Crystal record: Ba3Sn2Ge2 (Immm)

Ba3Sn2Ge2 was modelled from Ba3Ga2Ge2 (Immm; itself a constructed crystal) by replacing Ga by Sn.

How was it computed?
VASP relaxed the cell in r2SCAN, with PBE PAW potentials (Ge_d, Sn_d, Ba_sv_GW), a 520 eV cutoff, Gaussian smearing of 0.1 eV. That geometry also served for AM05 (VASP). A copy was also relaxed with PBEsol (GPAW) and the machine-learned potential PET-OMat-S.

Computing times, on virtual CPUs of a shared Intel Xeon server
Method | k-points | One run
r2SCAN (VASP) | 8×8×8 | not given
PBEsol (GPAW) | 8×8×8 | 8.6 min on 8 CPUs
AM05 (VASP) | 8×8×8 | not given
SCAN+rVV10 (VASP) | 8×8×8 | not given
PET-OMat-S | n/a | under 1 s on 1 CPU
One run is the wall time to compute the 7-atom cell from scratch, at fixed geometry with those k-points, plus any analysis of its bands, orbitals and charges, which differs between methods.

The density of states is a broadened average over interpolated bands, and can be 20% or more from the value at the Fermi level itself.

Where are the atoms?
The crystal is orthorhombic (Immm). Its primitive cell in fractional coordinates:
a, b, c = 4.446, 5.209, 10.988 Å; α, β, γ = 103.71°, 101.67°, 90°
Sn 0.5716 0.5716 0.1432
Sn 0.4284 0.4284 0.8568
Ge 0.1491 0.6491 0.2983
Ge 0.8509 0.3509 0.7017
Ba 0 0 0
Ba 0.315 0.815 0.6301
Ba 0.685 0.185 0.3699

What does the calculation predict?
Property | r2SCAN | PBEsol | PET-OMat-S | AM05
Formation energy (eV/atom) | −0.664 | −0.600 | −0.562 | n/a
Volume per atom (Å³) | 34.54 | 33.19 | 35.22 | n/a
Bulk modulus (GPa) | n/a | n/a | 29 | n/a
Density of states at E_F (states/eV per atom) | 0.50 | 0.57 | n/a | 0.57

It has no band gap in r2SCAN.

What is known of its stability?
At 0 K, PET-OMat-S finds a vibration that is very soft or unstable.